Relaxed point defects in La3BiO6 (R-3)

Each is one defect in a periodic cell, named by the atoms that it adds and removes. Nearby atoms may have rearranged, and its site needn't be the most stable one. Unless it was free, the lattice is the bulk crystal's, which may come from another functional.

One interstitial Au atom (AuBi6La18O36, charge +3), loosely relaxed in r2SCAN:
61
Lattice="5.1265 -8.8793 0 -5.1265 -8.8793 0 0 0 -11.9497" pbc="T T T"
O 1.696 -12.132 -11.154
O -1.293 -13.435 -11.054
O -0.87 -9.937 -11.008
O 0.619 -1.572 -10.754
O 3.409 -8.593 -10.708
O -4.107 -7.583 -10.582
La 1.432 -3.978 -10.585
La -2.541 -5.635 -10.527
La 0.877 -8.196 -10.445
O -0.83 -4.205 -9.952
Bi -0.076 -11.89 -9.935
La 3.333 -10.905 -9.812
La -0.994 -15.393 -9.454
O 1.783 -6.173 -9.506
La -2.613 -9.209 -9.4
O -1.148 -7.311 -9.419
O 0.845 -13.884 -8.885
O 1.335 -10.037 -8.927
O -2.7 -11.576 -8.658
Au 0.495 -2.37 -8.013
Bi 0.046 -5.853 -7.873
O 3.758 -10.841 -7.351
O -0.732 -15.843 -7.147
O -2.865 -9.032 -7.02
La 1.663 -9.826 -6.559
O 0.743 -7.527 -6.617
La 1.05 -14.195 -6.533
O -1.704 -5.676 -6.354
La -2.414 -11.489 -6.183
O 1.175 -4.585 -6.173
Bi -4.985 -8.796 -5.948
O -0.968 -13.284 -5.505
O 1.834 -12.085 -5.479
O -0.492 -10.154 -5.527
La -1.448 -7.934 -5.464
La 2.648 -6.29 -5.445
La -0.921 -3.569 -5.361
O 3.071 -8.675 -4.842
O -3.888 -7.251 -4.841
O 0.903 -1.904 -4.726
Bi 0.132 -11.838 -3.991
O -1.347 -7.757 -3.09
O 2.288 -6.264 -3.078
O -0.863 -3.813 -3.049
La 2.608 -8.551 -2.481
La -3.511 -6.886 -2.5
O 0.733 -13.55 -2.447
O -1.794 -11.595 -2.422
O 1.158 -10.42 -2.372
La 0.974 -2.376 -2.417
Bi 0.02 -5.982 -2.024
La -1.516 -13.835 -1.502
La 2.516 -12.226 -1.495
La -0.96 -9.547 -1.445
O -0.591 -16.185 -1.328
O 4.056 -10.221 -1.264
O -3.44 -9.09 -1.317
O 0.743 -7.814 -0.863
O -2.013 -5.685 -0.913
O 1.284 -4.357 -0.936
Bi 0.01 -17.736 -0.014

One interstitial Au atom (AuBi6La18O36, charge +1), loosely relaxed in r2SCAN:
61
Lattice="5.1265 -8.8793 0 -5.1265 -8.8793 0 0 0 -11.9497" pbc="T T T"
O 1.726 -12.104 -11.158
O -1.248 -13.513 -11.118
O -0.898 -9.833 -11.048
O 0.686 -1.629 -10.705
La 1.49 -3.92 -10.605
O 3.298 -8.575 -10.487
La -2.569 -5.625 -10.484
La 0.905 -8.211 -10.435
O -4.008 -7.499 -10.196
Bi -0.054 -11.88 -9.955
O -0.785 -4.214 -9.959
La 3.382 -10.872 -9.827
O 1.771 -6.133 -9.5
La -0.984 -15.408 -9.431
La -2.607 -9.192 -9.381
O -1.089 -7.264 -9.33
O 1.276 -10.139 -8.914
O 0.812 -13.71 -8.839
O -2.644 -11.597 -8.585
Bi 0.065 -5.805 -7.952
Au 0.532 -2.374 -7.997
O 3.78 -10.822 -7.367
O -0.725 -15.798 -7.124
O -2.863 -9.026 -6.988
O 0.775 -7.499 -6.678
La 1.674 -9.823 -6.577
La 1.047 -14.148 -6.518
O -1.71 -5.638 -6.384
La -2.396 -11.472 -6.129
O 1.201 -4.544 -6.096
Bi -4.954 -8.775 -5.968
O -0.472 -10.091 -5.569
O -0.968 -13.292 -5.472
O 1.862 -12.057 -5.495
La -1.4 -7.874 -5.508
La 2.623 -6.277 -5.45
La -0.9 -3.57 -5.367
O 3.05 -8.659 -4.868
O -3.842 -7.228 -4.894
O 0.878 -1.859 -4.732
Bi 0.154 -11.796 -3.954
O -1.22 -7.638 -3.149
O 2.061 -6.228 -3.125
O -0.837 -3.906 -3.071
O 0.753 -13.484 -2.523
O -1.763 -11.576 -2.497
La 2.636 -8.547 -2.505
La -3.525 -6.87 -2.548
O 1.168 -10.434 -2.385
La 0.978 -2.333 -2.412
Bi 0.046 -5.973 -2.003
O -0.647 -16.05 -1.758
La -1.507 -13.847 -1.564
La 2.55 -12.226 -1.488
La -0.951 -9.498 -1.465
O -3.313 -9.1 -1.54
O 4.023 -10.286 -1.336
O -2.164 -5.701 -0.853
O 1.35 -4.273 -0.941
O 0.817 -7.843 -0.845
Bi -5.071 -8.793 -0.023

One interstitial Au atom (AuBi6La18O36, charge -1), loosely relaxed in r2SCAN:
61
Lattice="5.1265 -8.8793 0 -5.1265 -8.8793 0 0 0 -11.9497" pbc="T T T"
O -1.268 -13.508 -11.15
O 2.096 -12.098 -11.136
O -0.816 -9.902 -11.145
O 3.289 -8.628 -10.59
O -3.987 -7.413 -10.587
O 0.701 -1.718 -10.58
La 0.971 -8.284 -10.499
La -2.529 -5.575 -10.491
La 1.564 -3.899 -10.495
Bi 0.001 -11.843 -10.01
O -1.098 -7.324 -9.558
O 1.762 -6.172 -9.568
La -1.005 -15.331 -9.491
La 3.537 -10.947 -9.475
La -2.523 -9.232 -9.488
O -0.665 -4.263 -9.546
O 0.83 -13.766 -8.861
O -2.08 -11.604 -8.858
O 1.263 -10.157 -8.856
Au -5.111 -8.856 -8.12
Bi -0.001 -5.925 -8.016
O -1.04 -15.391 -7.107
O 3.619 -10.915 -7.072
O -2.559 -9.175 -7.104
La 0.909 -14.187 -6.511
La -2.48 -11.466 -6.508
La 1.566 -9.881 -6.505
O 0.702 -7.596 -6.481
O -1.804 -5.7 -6.491
O 1.096 -4.474 -6.474
Bi 5.114 -8.897 -5.481
La -1.473 -7.924 -5.486
La 2.462 -6.199 -5.483
La -0.999 -3.653 -5.488
O -1.141 -13.18 -5.418
O 1.727 -12.167 -5.443
O -0.59 -10.188 -5.412
O 2.965 -8.643 -4.814
O -3.85 -7.146 -4.818
O 0.877 -1.99 -4.818
Bi 0.007 -11.845 -3.974
O -1.254 -7.599 -3.114
O 2.081 -6.165 -3.113
O -0.832 -3.994 -3.119
O 0.697 -13.531 -2.376
O -1.806 -11.597 -2.401
O 1.119 -10.395 -2.374
La 2.572 -8.512 -2.439
La -3.53 -6.856 -2.439
La 0.962 -2.396 -2.443
Bi -0.003 -5.92 -1.985
O -0.67 -16.088 -1.608
O 4.016 -10.297 -1.62
O -3.337 -9.139 -1.607
La -1.552 -13.859 -1.525
La 2.529 -12.171 -1.512
La -0.974 -9.489 -1.52
O 0.812 -7.853 -0.856
O 1.27 -4.246 -0.855
O -2.078 -5.656 -0.85
Bi -5.123 -8.881 -0.008

One interstitial Au atom (AuBi6La18O36, charge -3), loosely relaxed in r2SCAN:
61
Lattice="5.1265 -8.8793 0 -5.1265 -8.8793 0 0 0 -11.9497" pbc="T T T"
O -1.494 -13.824 -11.207
O 2.492 -12.113 -11.187
O -0.946 -9.585 -11.22
O 3.307 -8.613 -10.659
O -3.981 -7.431 -10.681
O 0.69 -1.709 -10.669
La 0.944 -8.283 -10.538
La -2.508 -5.54 -10.526
La 1.564 -3.941 -10.531
La -1.019 -15.391 -9.558
La -2.544 -9.206 -9.588
La 3.601 -10.912 -9.52
O -1.103 -7.262 -9.538
O 1.714 -6.21 -9.5
O -0.618 -4.273 -9.459
Bi 0.008 -11.843 -9.112
O 0.936 -13.974 -8.873
O -2.312 -11.622 -8.888
O 1.39 -9.958 -8.869
Au -5.05 -8.835 -8.094
Bi -0.007 -5.933 -8.027
O -2.432 -9.215 -7.191
O -1.056 -15.331 -7.147
O 3.577 -10.913 -7.083
La 0.875 -14.121 -6.508
La -2.404 -11.482 -6.52
La 1.501 -9.94 -6.499
O 0.683 -7.637 -6.418
O -1.843 -5.677 -6.435
O 1.122 -4.463 -6.438
Bi 5.077 -8.907 -5.47
La -1.497 -7.928 -5.518
La 2.452 -6.208 -5.515
La -0.995 -3.647 -5.52
O -1.153 -13.223 -5.285
O 1.765 -12.155 -5.311
O -0.634 -10.165 -5.256
O 2.944 -8.664 -4.83
O -3.896 -7.162 -4.843
O 0.906 -1.958 -4.847
Bi 0.005 -11.851 -3.89
O -1.271 -7.577 -3.16
O 2.072 -6.177 -3.158
O -0.811 -3.99 -3.168
La 2.552 -8.519 -2.471
La -3.534 -6.837 -2.474
La 0.979 -2.398 -2.483
O 0.699 -13.539 -2.295
O -1.814 -11.6 -2.344
O 1.123 -10.394 -2.309
Bi -0.006 -5.915 -2.043
O -0.669 -16.11 -1.72
O 4.036 -10.282 -1.738
O -3.357 -9.125 -1.699
La -1.575 -13.89 -1.515
La 2.569 -12.167 -1.502
La -0.989 -9.462 -1.532
O 0.836 -7.81 -0.905
O -2.056 -5.694 -0.897
O 1.215 -4.237 -0.907
Bi 0.001 -0.001 -0.086

One interstitial Au atom (AuBi6La18O36, charge -2, atomic moments summing to 0.6 μB), loosely relaxed in r2SCAN:
61
Lattice="5.1265 -8.8793 0 -5.1265 -8.8793 0 0 0 -11.9497" pbc="T T T"
O -1.249 -13.506 -11.151
O 2.074 -12.086 -11.151
O -0.824 -9.924 -11.154
O 3.289 -8.639 -10.585
O -3.996 -7.41 -10.586
O 0.707 -1.714 -10.581
La 0.957 -8.304 -10.504
La -2.541 -5.554 -10.502
La 1.585 -3.904 -10.501
Bi 0.001 -11.841 -10.006
O -1.112 -7.313 -9.629
O 1.765 -6.19 -9.621
O -0.651 -4.259 -9.617
La -0.979 -15.409 -9.494
La 3.576 -10.9 -9.486
La -2.597 -9.211 -9.496
O 0.851 -13.784 -8.875
O -2.108 -11.61 -8.874
O 1.261 -10.13 -8.874
Bi -0.001 -5.923 -8.074
Au -5.117 -8.878 -7.687
O -1.1 -15.267 -7.195
O 3.526 -11.06 -7.184
O -2.401 -9.171 -7.198
La 0.904 -14.193 -6.526
La -2.486 -11.446 -6.524
La 1.58 -9.883 -6.526
O 0.698 -7.578 -6.529
O -1.788 -5.694 -6.538
O 1.091 -4.484 -6.532
La -1.463 -7.909 -5.528
La 2.453 -6.193 -5.531
La -0.995 -3.662 -5.532
O -1.151 -13.162 -5.413
O 1.721 -12.176 -5.423
O -0.575 -10.181 -5.394
Bi 5.125 -8.88 -4.949
O 2.839 -8.636 -4.835
O -3.767 -7.027 -4.83
O 0.927 -2.1 -4.837
Bi 0.003 -11.844 -3.983
O -1.252 -7.606 -3.127
O 2.089 -6.162 -3.134
O -0.833 -3.993 -3.135
O 0.687 -13.546 -2.363
O -1.816 -11.588 -2.388
O 1.133 -10.394 -2.368
La 2.584 -8.514 -2.446
La -3.535 -6.862 -2.441
La 0.957 -2.387 -2.449
Bi 0.001 -5.92 -2.006
O -0.685 -16.069 -1.563
O 4.004 -10.322 -1.569
O -3.315 -9.137 -1.558
La -1.553 -13.851 -1.517
La 2.518 -12.182 -1.518
La -0.965 -9.496 -1.523
O 0.819 -7.852 -0.87
O -2.075 -5.665 -0.865
O 1.264 -4.243 -0.868
Bi 0.001 -0.002 -0.012

One interstitial Au atom (AuBi6La18O36, atomic moments summing to 0.8 μB), loosely relaxed in r2SCAN:
61
Lattice="5.1265 -8.8793 0 -5.1265 -8.8793 0 0 0 -11.9497" pbc="T T T"
Bi -5.124 -8.881 -11.948
O -1.278 -13.501 -11.153
O -0.803 -9.898 -11.154
O 2.096 -12.109 -11.145
O 3.325 -8.62 -10.507
La 0.979 -8.276 -10.491
O -4.003 -7.451 -10.492
La -2.528 -5.583 -10.483
La 1.554 -3.895 -10.487
O 0.679 -1.686 -10.486
Bi 0.008 -11.839 -10.016
O -1.082 -7.329 -9.556
O 1.762 -6.153 -9.558
La -1.008 -15.308 -9.525
La 3.518 -10.962 -9.504
La -2.497 -9.239 -9.521
O -0.678 -4.275 -9.542
O 0.825 -13.762 -8.857
O -2.073 -11.599 -8.855
O 1.259 -10.16 -8.853
Au -5.104 -8.85 -8.093
Bi 0 -5.924 -8.008
O -0.966 -15.563 -7.124
O 3.711 -10.796 -7.1
O -2.738 -9.148 -7.121
La 0.936 -14.2 -6.516
La -2.51 -11.477 -6.515
La 1.571 -9.854 -6.509
O 0.697 -7.591 -6.454
O -1.797 -5.696 -6.468
O 1.096 -4.482 -6.455
O -1.122 -13.213 -5.498
O 1.748 -12.134 -5.498
O -0.628 -10.187 -5.488
La -1.497 -7.93 -5.486
La 2.482 -6.214 -5.487
La -0.993 -3.631 -5.488
Bi -0.009 -0.014 -5.46
O 2.985 -8.633 -4.791
O -3.847 -7.161 -4.794
O 0.856 -1.982 -4.796
Bi 0.001 -11.845 -4.004
O -1.252 -7.595 -3.127
O 2.081 -6.165 -3.129
O -0.831 -3.999 -3.129
O 0.689 -13.521 -2.424
O -1.8 -11.6 -2.439
O 1.112 -10.405 -2.429
La 2.574 -8.515 -2.428
La -3.533 -6.854 -2.43
La 0.961 -2.393 -2.433
Bi -0.002 -5.92 -1.996
O -0.67 -16.086 -1.567
O 4.011 -10.3 -1.578
O -3.336 -9.139 -1.571
La -1.551 -13.853 -1.53
La 2.519 -12.175 -1.528
La -0.969 -9.496 -1.536
O 0.821 -7.866 -0.857
O -2.093 -5.661 -0.85
O 1.274 -4.233 -0.854

One interstitial Au atom (AuBi6La18O36, charge +2, atomic moments summing to 0.9 μB), loosely relaxed in r2SCAN:
61
Lattice="5.1265 -8.8793 0 -5.1265 -8.8793 0 0 0 -11.9497" pbc="T T T"
O 1.728 -12.117 -11.163
O -1.262 -13.462 -11.092
O -0.881 -9.868 -11.035
O 0.658 -1.6 -10.693
O 3.344 -8.565 -10.608
La 1.483 -3.93 -10.591
La -2.539 -5.616 -10.512
La 0.896 -8.209 -10.446
O -4.051 -7.523 -10.414
Bi -0.057 -11.873 -9.943
O -0.789 -4.199 -9.939
La 3.361 -10.877 -9.829
La -0.987 -15.38 -9.454
O 1.777 -6.147 -9.513
La -2.596 -9.194 -9.402
O -1.113 -7.276 -9.372
O 0.833 -13.78 -8.868
O 1.311 -10.085 -8.915
O -2.658 -11.572 -8.621
Au 0.521 -2.36 -8.007
Bi 0.057 -5.825 -7.931
O 3.783 -10.813 -7.363
O -0.72 -15.81 -7.142
O -2.872 -9.012 -7.006
La 1.668 -9.81 -6.552
O 0.763 -7.505 -6.649
La 1.054 -14.16 -6.525
O -1.705 -5.651 -6.375
La -2.387 -11.48 -6.163
O 1.195 -4.549 -6.146
Bi -4.967 -8.784 -5.959
O -0.962 -13.289 -5.481
O 1.852 -12.06 -5.495
O -0.483 -10.109 -5.546
La -1.413 -7.89 -5.49
La 2.633 -6.277 -5.458
La -0.907 -3.566 -5.381
O -3.856 -7.232 -4.869
O 3.056 -8.651 -4.842
O 0.903 -1.877 -4.74
Bi 0.142 -11.807 -3.973
O -1.265 -7.667 -3.123
O 2.173 -6.23 -3.099
O -0.831 -3.869 -3.075
O 0.739 -13.507 -2.489
O -1.767 -11.572 -2.465
La 2.619 -8.542 -2.487
La -3.504 -6.863 -2.523
O 1.162 -10.416 -2.383
La 0.983 -2.346 -2.422
Bi 0.047 -5.964 -2.022
O -0.612 -16.101 -1.503
La -1.515 -13.828 -1.525
La 2.547 -12.212 -1.504
La -0.951 -9.501 -1.456
O -3.358 -9.081 -1.449
O 4.039 -10.259 -1.341
O 0.786 -7.825 -0.854
O -2.087 -5.673 -0.887
O 1.327 -4.289 -0.936
Bi 0.035 -17.696 -0.025

One interstitial Mg atom (Bi6La18MgO36, charge +2), loosely relaxed in r2SCAN:
61
Lattice="5.1265 -8.8793 0 -5.1265 -8.8793 0 0 0 -11.9497" pbc="T T T"
O -1.246 -13.447 -11.117
O 1.839 -12.123 -11.109
O -0.896 -9.952 -11.091
O 3.281 -8.574 -10.591
La 1.567 -3.966 -10.638
La 0.879 -8.217 -10.525
O -4.034 -7.448 -10.384
La -2.558 -5.609 -10.441
O 0.55 -1.716 -10.105
Bi -0.066 -11.877 -9.945
La 3.312 -10.792 -9.692
O 1.758 -6.129 -9.639
La -0.992 -15.423 -9.48
O -1.159 -7.309 -9.541
La -2.627 -9.237 -9.419
O -0.62 -4.152 -9.368
O 0.804 -13.805 -8.846
O 1.257 -10.014 -8.837
O -2.551 -11.615 -8.647
Mg 0.506 -2.812 -8.209
Bi 0.011 -5.942 -7.984
O -1.023 -1.815 -7.356
O -0.806 -15.832 -7.141
O -2.954 -9.14 -7.058
O 0.964 -4.197 -6.747
La 0.999 -14.206 -6.52
La 1.637 -9.784 -6.506
O 0.759 -7.531 -6.365
O -1.735 -5.672 -6.434
La -2.353 -11.453 -6.279
Bi -5.023 -8.855 -5.981
O 1.829 -12.053 -5.643
O -1.052 -13.304 -5.5
O -0.516 -10.11 -5.499
La -1.487 -7.901 -5.458
La 2.607 -6.321 -5.472
La -0.986 -3.565 -5.445
O -3.841 -7.223 -4.854
O 3.09 -8.634 -4.841
O 0.884 -1.949 -4.829
Bi 0.122 -11.849 -3.972
O 2.19 -6.229 -3.154
O -1.271 -7.621 -3.121
O -0.842 -3.963 -3.133
O -1.739 -11.626 -2.553
O 0.726 -13.545 -2.473
La 2.618 -8.566 -2.477
La -3.532 -6.905 -2.505
La 0.983 -2.367 -2.523
O 1.156 -10.458 -2.437
Bi 0 -5.97 -2.033
La -1.517 -13.875 -1.566
O -3.316 -9.16 -1.573
O -0.629 -16.153 -1.458
La 2.548 -12.231 -1.501
O 4.031 -10.336 -1.456
La -0.961 -9.545 -1.508
O 0.788 -7.883 -0.912
O 1.329 -4.247 -0.948
O -2.033 -5.678 -0.829
Bi -5.095 -8.888 -0.017

One interstitial Mg atom (Bi6La18MgO36), loosely relaxed in r2SCAN:
61
Lattice="5.1265 -8.8793 0 -5.1265 -8.8793 0 0 0 -11.9497" pbc="T T T"
Bi -5.123 -8.877 -11.932
O -1.299 -13.468 -11.179
O 2.048 -12.153 -11.178
O -0.756 -9.901 -11.177
La 0.977 -8.258 -10.5
La -2.518 -5.597 -10.498
La 1.54 -3.907 -10.497
O 3.341 -8.614 -10.414
O -4.003 -7.471 -10.379
O 0.663 -1.676 -10.415
Bi 0.005 -11.842 -10.018
La -0.972 -15.327 -9.585
La 3.506 -10.937 -9.593
La -2.531 -9.26 -9.582
O -1.079 -7.348 -9.565
O -0.697 -4.273 -9.569
O 1.776 -6.142 -9.548
O 0.845 -13.768 -8.878
O -2.105 -11.608 -8.879
O 1.254 -10.143 -8.884
Bi 0 -5.919 -8.016
O -0.771 -15.909 -7.315
O 3.909 -10.465 -7.328
O -3.139 -9.138 -7.313
Mg -5.124 -8.879 -7.285
La 0.966 -14.218 -6.555
La -2.544 -11.482 -6.555
La 1.588 -9.816 -6.557
O 0.665 -7.581 -6.482
O -1.772 -5.66 -6.473
O 1.113 -4.52 -6.473
O -1.094 -13.288 -5.627
O 1.807 -12.064 -5.629
O -0.703 -10.166 -5.639
La -1.573 -7.929 -5.542
La 2.532 -6.284 -5.544
La -0.953 -3.557 -5.536
O 2.814 -8.632 -4.761
O -3.752 -7.008 -4.767
O 0.94 -2.133 -4.763
Bi 0 -0.004 -4.66
Bi 0.004 -11.837 -4.06
O -1.294 -7.662 -3.203
O 2.143 -6.172 -3.203
O -0.857 -3.927 -3.203
O 0.665 -13.502 -2.508
O -1.772 -11.582 -2.506
O 1.115 -10.433 -2.493
La 2.599 -8.519 -2.417
La -3.548 -6.871 -2.42
La 0.956 -2.37 -2.414
Bi 0.004 -5.924 -2.081
La -1.559 -13.833 -1.556
La 2.51 -12.2 -1.555
La -0.945 -9.493 -1.552
O -0.691 -16.024 -1.418
O 3.974 -10.346 -1.389
O -3.275 -9.151 -1.404
O 0.81 -7.806 -0.893
O -2.047 -5.676 -0.889
O 1.236 -4.281 -0.893

One interstitial Mg atom (Bi6La18MgO36, charge -2), loosely relaxed in r2SCAN:
61
Lattice="5.1265 -8.8793 0 -5.1265 -8.8793 0 0 0 -11.9497" pbc="T T T"
Bi -5.115 -8.877 -11.836
O -1.24 -13.468 -11.123
O 2.019 -12.104 -11.123
O -0.791 -9.95 -11.128
La 1.002 -8.302 -10.501
La -2.573 -5.599 -10.487
La 1.563 -3.858 -10.492
O 3.374 -8.627 -10.319
O 0.661 -1.64 -10.281
O -4.032 -7.493 -10.235
Bi -0.001 -11.84 -9.959
La 3.512 -10.954 -9.558
O -1.077 -7.349 -9.635
O 1.776 -6.141 -9.626
O -0.7 -4.272 -9.641
La -0.994 -15.321 -9.542
La -2.513 -9.245 -9.532
O 0.815 -13.773 -8.836
O -2.097 -11.583 -8.833
O 1.276 -10.154 -8.847
Bi 0.001 -5.92 -8.103
O -0.805 -15.931 -7.287
O 3.943 -10.477 -7.307
O -3.14 -9.102 -7.277
Mg -5.121 -8.876 -7.307
O 0.706 -7.614 -6.641
O -1.824 -5.68 -6.636
O 1.125 -4.468 -6.63
La 0.937 -14.22 -6.528
La -2.533 -11.455 -6.523
La 1.605 -9.836 -6.535
O -1.152 -13.299 -5.671
O 1.848 -12.108 -5.683
O -0.681 -10.113 -5.683
La -1.52 -7.868 -5.547
La 2.451 -6.27 -5.543
La -0.922 -3.634 -5.542
O 2.806 -8.625 -4.759
O -3.738 -7.009 -4.769
O 0.925 -2.14 -4.764
Bi 5.122 -8.882 -4.645
Bi 0.008 -11.838 -4.038
O -1.382 -7.816 -3.182
O 2.34 -6.173 -3.18
O -0.957 -3.765 -3.181
Bi 0.003 -5.92 -2.973
O 0.608 -13.495 -2.587
O -1.734 -11.541 -2.593
O 1.137 -10.497 -2.565
La 2.653 -8.554 -2.361
La -3.604 -6.903 -2.373
La 0.958 -2.308 -2.367
La -1.585 -13.788 -1.51
La 2.483 -12.249 -1.501
La -0.891 -9.494 -1.51
O -0.697 -16.027 -1.301
O 3.976 -10.351 -1.27
O -3.267 -9.153 -1.32
O 0.991 -8.194 -0.813
O -2.486 -5.652 -0.798
O 1.484 -3.917 -0.806

One interstitial Mg atom (Bi6La18MgO36, charge -4), loosely relaxed in r2SCAN:
61
Lattice="5.1265 -8.8793 0 -5.1265 -8.8793 0 0 0 -11.9497" pbc="T T T"
O 2.634 -12.145 -11.306
O -1.455 -13.951 -11.153
O -1.001 -9.535 -11.234
O -3.859 -7.352 -10.958
O 3.172 -8.637 -10.912
La 0.87 -8.241 -10.597
La -2.363 -5.5 -10.603
La 1.63 -4.232 -10.466
La -0.833 -15.69 -9.694
La 3.543 -10.808 -9.583
La -2.642 -9.083 -9.598
O -1.154 -7.291 -9.38
O -0.548 -4.142 -9.368
Bi -0.052 -11.893 -9.279
O 1.88 -6.321 -9.341
O 0.152 -0.388 -9.272
O -2.458 -11.498 -9.083
O 1.007 -14.004 -8.995
O 1.367 -10.024 -8.941
Bi 0.022 -5.956 -7.926
Mg 0.06 -0.122 -7.379
O -0.713 -15.949 -7.306
O 3.805 -10.558 -7.193
O -2.969 -9.136 -7.195
La -2.44 -11.534 -6.654
La 0.97 -14.225 -6.638
La 1.527 -9.921 -6.549
O 0.649 -7.65 -6.42
O -1.762 -5.685 -6.443
O 1.205 -4.562 -6.421
O -1.084 -13.358 -5.688
O 1.821 -12.14 -5.622
La 2.623 -6.363 -5.576
La -0.932 -3.541 -5.607
O -0.696 -10.252 -5.498
La -1.594 -7.985 -5.509
O 1.051 -2.103 -4.923
O 2.814 -8.758 -4.847
O -3.794 -6.974 -4.796
Bi -5.105 -8.893 -4.718
Bi 0.009 -11.958 -4.072
O 2.71 -6.294 -3.261
O -0.938 -3.642 -3.34
O -1.492 -7.962 -3.227
O -1.73 -11.705 -2.589
O 1.109 -10.51 -2.618
La 0.976 -2.445 -2.597
La 2.635 -8.573 -2.494
O 0.678 -13.591 -2.416
La -3.5 -6.98 -2.436
La 2.562 -12.194 -1.653
O 4.038 -10.306 -1.576
La -0.973 -9.605 -1.602
La -1.465 -13.918 -1.518
O -3.346 -9.282 -1.524
O -0.572 -16.293 -1.29
Bi 0.111 -5.924 -1.208
O 0.86 -8.097 -1.022
O -2.12 -5.671 -1.027
O 1.446 -3.951 -0.823
Bi 0.048 -0.176 -0.089

One interstitial Mg atom (Bi6La18MgO36, charge -3, atomic moments summing to 0.7 μB), loosely relaxed in r2SCAN:
61
Lattice="5.1265 -8.8793 0 -5.1265 -8.8793 0 0 0 -11.9497" pbc="T T T"
Bi -5.091 -8.846 -11.874
O -1.202 -13.48 -11.104
O 1.978 -12.128 -11.143
O -0.826 -9.942 -11.114
La 0.983 -8.285 -10.482
La -2.58 -5.605 -10.503
La 1.578 -3.867 -10.486
O 3.375 -8.597 -10.399
O 0.697 -1.634 -10.358
O -4.024 -7.483 -10.191
Bi 0.001 -11.85 -9.953
O 1.806 -6.15 -9.654
O -0.703 -4.247 -9.736
La 3.529 -10.926 -9.644
O -1.091 -7.346 -9.619
La -0.98 -15.341 -9.503
La -2.533 -9.241 -9.503
O 1.3 -10.134 -8.876
O 0.815 -13.763 -8.837
O -2.107 -11.587 -8.832
Bi 0.012 -5.886 -8.1
O 3.962 -10.474 -7.42
O -0.798 -15.934 -7.244
O -3.153 -9.104 -7.243
Mg -5.116 -8.869 -7.186
O 0.711 -7.576 -6.724
O -1.778 -5.621 -6.7
La 1.623 -9.809 -6.56
O 1.151 -4.469 -6.642
La 0.97 -14.205 -6.495
La -2.495 -11.454 -6.505
O 1.861 -12.069 -5.66
O -0.644 -10.093 -5.741
O -1.117 -13.283 -5.602
La -1.541 -7.844 -5.568
La 2.448 -6.249 -5.501
La -0.888 -3.604 -5.523
O -3.557 -6.852 -4.828
O 2.582 -8.505 -4.713
O 1.089 -2.273 -4.715
Bi 4.825 -9.204 -4.543
Bi 0.021 -11.812 -4.032
O -1.36 -7.863 -3.205
O -0.945 -3.78 -3.165
O 2.307 -6.126 -3.127
Bi -0.016 -5.937 -2.973
O 0.612 -13.489 -2.643
O -1.709 -11.561 -2.531
O 1.136 -10.504 -2.478
La -3.62 -6.926 -2.507
La 2.6 -8.55 -2.307
La 0.971 -2.36 -2.338
La -1.55 -13.791 -1.496
La 2.485 -12.272 -1.505
La -0.92 -9.496 -1.492
O -0.702 -16.041 -1.371
O -3.291 -9.168 -1.413
O 3.96 -10.375 -1.131
O 0.937 -8.16 -0.789
O -2.549 -5.693 -0.83
O 1.5 -3.975 -0.788

One interstitial Mg atom (Bi6La18MgO36, charge -1, atomic moments summing to 0.7 μB), loosely relaxed in r2SCAN:
61
Lattice="5.1265 -8.8793 0 -5.1265 -8.8793 0 0 0 -11.9497" pbc="T T T"
O -1.292 -13.409 -11.197
O 2.085 -12.129 -11.175
O -0.783 -9.928 -11.168
O 3.344 -8.649 -10.453
La 0.979 -8.269 -10.496
O -3.986 -7.489 -10.47
La -2.506 -5.585 -10.48
La 1.543 -3.891 -10.504
O 0.668 -1.683 -10.321
Bi -0.008 -11.832 -10.015
La -0.962 -15.346 -9.659
O 1.8 -6.147 -9.668
La 3.516 -10.934 -9.559
O -1.096 -7.363 -9.595
O -0.688 -4.273 -9.551
La -2.543 -9.262 -9.546
O 0.851 -13.8 -8.902
O -2.071 -11.611 -8.87
O 1.257 -10.134 -8.883
Bi 0.024 -5.949 -8.017
O -0.78 -15.926 -7.425
O 3.917 -10.471 -7.291
O -3.142 -9.137 -7.283
Mg 0.003 -0.013 -7.184
La 0.97 -14.244 -6.568
O -1.747 -5.678 -6.588
La -2.55 -11.513 -6.517
La 1.562 -9.85 -6.54
O 0.642 -7.606 -6.49
O 1.131 -4.577 -6.525
O 1.803 -12.11 -5.688
O -1.087 -13.318 -5.598
O -0.716 -10.192 -5.573
La -0.929 -3.542 -5.573
La -1.572 -7.931 -5.507
La 2.538 -6.344 -5.528
O 0.951 -2.286 -4.839
O 2.625 -8.741 -4.721
O -3.554 -6.877 -4.733
Bi -0.129 -17.366 -4.571
Bi 0.014 -11.861 -4.048
O -1.241 -7.634 -3.155
O 2.108 -6.17 -3.194
O -0.864 -3.984 -3.218
O -1.764 -11.579 -2.569
La 0.952 -2.329 -2.547
O 0.655 -13.499 -2.438
O 1.091 -10.444 -2.442
La 2.57 -8.513 -2.388
La -3.532 -6.834 -2.377
Bi 0.001 -5.888 -2.066
La -1.579 -13.827 -1.554
La 2.524 -12.186 -1.545
O 3.977 -10.335 -1.513
La -0.949 -9.495 -1.548
O -3.28 -9.133 -1.464
O -0.705 -15.997 -1.226
O 0.795 -7.832 -0.863
O -2.042 -5.652 -0.862
O 1.247 -4.202 -0.907
Bi 0.015 -0.029 -0.004
